Relaxed structures: CdSe0.4375Te0.5625/CdTe on Cd0.9375Mg0.0625Te(001)

Each layer is strained to the substrate's lattice, and an alloy is one quasirandom cell.

Bulk CdSe0.4375Te0.5625, strained in its (001) plane (16 Cd, 7 Se and 9 Te atoms), relaxed in r2SCAN+rVV10:
32
Lattice="9.2249 0 0 0 9.2249 0 0 0 12.1452" pbc="T T T"
Cd 0.099 0.009 0.639
Cd 0.017 4.608 0.556
Cd 4.51 0.104 0.742
Cd 4.6 4.505 0.663
Se 2.27 0.039 2.203
Te 6.951 0.036 2.203
Te 2.272 4.579 2.225
Te 6.955 4.577 2.217
Cd 2.301 7.02 3.654
Cd 2.204 2.21 3.766
Cd 6.924 6.926 3.792
Cd 7.025 2.298 3.9
Se 0.053 2.292 5.346
Te 4.565 2.291 5.336
Te 4.561 6.933 5.346
Te 0.052 6.933 5.354
Cd 0.112 4.509 6.846
Cd 0.104 0.104 6.87
Cd 4.506 0.005 6.981
Cd 4.497 4.606 6.953
Se 2.268 0.033 8.434
Te 6.953 0.035 8.401
Se 2.268 4.579 8.427
Te 6.952 4.577 8.399
Cd 2.206 6.916 9.773
Cd 2.296 2.307 9.874
Cd 7.027 6.926 9.954
Cd 6.923 2.297 10.058
Se 4.557 2.283 11.34
Se 0.052 2.287 11.352
Se 0.06 6.939 11.363
Te 4.563 6.937 11.353

A superlattice of the two layers (48 Cd, 9 Se and 39 Te atoms), relaxed in r2SCAN:
96
Lattice="9.2249 0 0 0 9.2249 0 0 0 37.8158" pbc="T T T"
Cd 9.215 4.616 0.65
Cd 0.08 0 0.744
Cd 4.625 4.579 0.704
Cd 4.531 0.032 0.792
Se 2.288 0.025 2.257
Te 6.937 0.021 2.304
Te 2.287 4.596 2.264
Te 6.941 4.591 2.315
Cd 2.301 7.019 3.722
Cd 2.224 2.217 3.799
Cd 6.923 6.925 3.895
Cd 7.014 2.299 3.967
Se 0.065 2.293 5.376
Te 4.56 2.292 5.396
Te 0.061 6.933 5.422
Te 4.552 6.933 5.418
Cd 0.107 0.113 6.914
Cd 0.115 4.501 6.887
Cd 4.501 0.01 7.036
Cd 4.493 4.602 7.005
Te 6.954 0.037 8.438
Te 6.953 4.579 8.434
Se 2.265 0.035 8.477
Se 2.264 4.579 8.467
Cd 2.21 6.916 9.803
Cd 2.294 2.311 9.903
Cd 7.028 6.927 9.986
Cd 6.923 2.3 10.089
Se 0.055 2.29 11.373
Se 4.553 2.287 11.358
Se 0.065 6.938 11.387
Te 4.56 6.936 11.383
Cd 0.034 4.608 12.719
Cd 0.106 0.011 12.793
Cd 4.583 4.502 12.831
Cd 4.495 0.11 12.901
Te 6.949 0.046 14.323
Te 6.957 4.566 14.344
Se 2.264 0.049 14.379
Te 2.269 4.572 14.413
Cd 2.299 7.026 15.817
Cd 6.919 6.928 15.878
Cd 2.176 2.207 15.964
Cd 7.052 2.294 16.024
Se 0.018 2.285 17.538
Te 4.601 2.284 17.454
Te 0.013 6.937 17.476
Te 4.594 6.937 17.464
Cd 9.221 0.07 19.041
Cd 0.016 4.54 19
Cd 4.616 0.006 19.1
Cd 4.593 4.602 19.054
Te 6.933 4.597 20.638
Te 2.29 0.014 20.687
Te 6.935 0.014 20.689
Te 2.289 4.596 20.674
Cd 2.305 2.308 22.318
Cd 6.92 2.32 22.307
Cd 2.29 6.915 22.283
Cd 6.934 6.904 22.273
Te 4.616 2.309 23.931
Te 9.221 2.309 23.936
Te 4.615 6.914 23.893
Te 9.221 6.914 23.924
Cd 4.613 4.623 25.542
Cd 4.614 9.213 25.536
Cd 9.223 9.221 25.549
Cd 0 4.615 25.555
Te 2.309 4.613 27.17
Te 6.916 4.613 27.171
Te 2.309 9.223 27.169
Te 6.916 9.222 27.17
Cd 2.305 2.307 28.795
Cd 6.92 2.305 28.793
Cd 2.307 6.916 28.795
Cd 6.919 6.917 28.793
Te 4.614 2.312 30.416
Te 9.223 2.311 30.426
Te 4.615 6.912 30.415
Te 9.224 6.912 30.417
Cd 4.611 -0.001 32.027
Cd 4.623 4.612 32.049
Cd 0.003 9.218 32.037
Cd 9.216 4.616 32.058
Te 2.311 4.622 33.664
Te 6.915 4.622 33.698
Te 2.312 9.215 33.654
Te 6.914 9.215 33.65
Cd 2.308 2.304 35.263
Cd 6.92 2.284 35.282
Cd 2.336 6.92 35.298
Cd 6.89 6.942 35.318
Te 0.01 2.282 36.892
Te 4.604 2.279 36.899
Te 0.01 6.947 36.893
Te 4.604 6.942 36.968
